Relaxed crystal structures

GeH (P63mc), relaxed in r2SCAN:
{"group": "P6_3mc", "cell": {"a": 4.018, "c": 10.582}, "sites": [["Ge", "2a", 0, 0, 0.2], ["Ge", "2b", "1/3", "2/3", 0.2689], ["H", "2a", 0, 0, 0.055], ["H", "2b", "1/3", "2/3", 0.4139]]}

GePH (P213), relaxed in r2SCAN:
{"group": "P2_13", "cell": {"a": 5.87}, "sites": [["Ge", "4a", 0.0906, 0.0906, 0.0906], ["P", "4a", 0.5346, 0.5346, 0.5346], ["H", "4a", 0.9401, 0.9401, 0.9401]]}

GeH (I213), relaxed in r2SCAN:
{"group": "I2_13", "cell": {"a": 6.433}, "sites": [["Ge", "8a", 0.0771, 0.0771, 0.0771], ["H", "8a", 0.9391, 0.9391, 0.9391]]}

GePH2 (I41), relaxed in r2SCAN:
{"group": "I4_1", "cell": {"a": 9.845, "c": 6.653}, "sites": [["Ge", "8b", 0.9226, 0.0962, 0], ["P", "8b", 0.9814, 0.2015, 0.3015], ["H", "8b", 0.9352, 0.1901, 0.8168], ["H", "8b", 0.116, 0.2318, 0.2376]]}

GePH2 (C2), relaxed in r2SCAN:
{"group": "C2", "cell": {"a": 13.36, "b": 6.447, "c": 8.92, "beta": 129.14}, "sites": [["Ge", "4c", 0.0968, 0, 0.0155], ["Ge", "4c", 0.1065, 0.7646, 0.6574], ["P", "4c", 0.0938, 0.674, 0.8979], ["P", "4c", 0.2255, 0.5008, 0.6553], ["H", "4c", 0.0432, 0.6588, 0.2317], ["H", "4c", 0.1002, 0.1767, 0.9033], ["H", "4c", 0.1743, 0.974, 0.7025], ["H", "4c", 0.216, 0.1369, 0.3951]]}

Ge4P3H7 (R3), relaxed in r2SCAN:
{"group": "R3", "cell": {"a": 11.013, "c": 7.276}, "sites": [["Ge", "3a", 0, 0, 0.915], ["Ge", "9b", 0.2213, 0.1919, 0.0218], ["P", "9b", 0.258, 0.1565, 0.3296], ["H", "3a", 0, 0, 0.7042], ["H", "9b", 0.3417, 0.199, 0.9067], ["H", "9b", 0.3173, 0.0719, 0.2808]]}

Ge4P3H7 (R3), relaxed in r2SCAN:
{"group": "R3", "cell": {"a": 10.626, "c": 8.15}, "sites": [["Ge", "3a", 0, 0, 0.915], ["Ge", "9b", 0.2346, 0.1923, 0.0094], ["P", "9b", 0.2568, 0.1625, 0.2885], ["H", "3a", 0, 0, 0.7263], ["H", "9b", 0.3568, 0.1798, 0.9246], ["H", "9b", 0.1638, 0.2165, 0.3349]]}

Ge4P3H7 (P1), relaxed in r2SCAN:
{"group": "P1", "cell": {"a": 4.081, "b": 6.997, "c": 8.69, "alpha": 87.81, "beta": 92.1, "gamma": 90.09}, "sites": [["Ge", "1a", 0, 0, 0.542], ["Ge", "1a", 0.5051, 0.5017, 0.5399], ["Ge", "1a", -0.003, 0.3385, 0.4522], ["Ge", "1a", 0.4937, 0.84, 0.4525], ["P", "1a", -0.0362, -0.0036, 0.8108], ["P", "1a", 0.5332, 0.5096, 0.8097], ["P", "1a", 0.0257, 0.3349, 0.1837], ["H", "1a", 0.4753, 0.8485, 0.275], ["H", "1a", 0.2213, 0.129, 0.8332], ["H", "1a", 0.1729, 0.8363, 0.8409], ["H", "1a", 0.8669, 0.5675, 0.8157], ["H", "1a", 0.6163, 0.3134, 0.8337], ["H", "1a", 0.9862, 0.536, 0.161], ["H", "1a", 0.6863, 0.2965, 0.1583]]}

Ge4P3H7 (P1), relaxed in r2SCAN:
{"group": "P1", "cell": {"a": 4.085, "b": 4.071, "c": 15.737, "alpha": 91.22, "beta": 91.92, "gamma": 120.24}, "sites": [["Ge", "1a", 0, 0, 0.58], ["Ge", "1a", -0.0219, -0.0239, 0.424], ["Ge", "1a", 0.3447, 0.6776, 0.6304], ["Ge", "1a", 0.6333, 0.2984, 0.3736], ["P", "1a", 0.3487, 0.6921, 0.7798], ["P", "1a", 0.6268, 0.2976, 0.224], ["P", "1a", 0.0301, 0.104, 0.9915], ["H", "1a", 0.6809, 1.0562, 0.791], ["H", "1a", 0.5561, 0.5009, 0.7887], ["H", "1a", 0.2895, -0.0618, 0.2109], ["H", "1a", 0.4266, 0.4971, 0.2182], ["H", "1a", 0.3822, 0.1219, -0.0192], ["H", "1a", 0.1932, 0.4461, 0.0424], ["H", "1a", 0.9422, 0.8737, 0.0631]]}
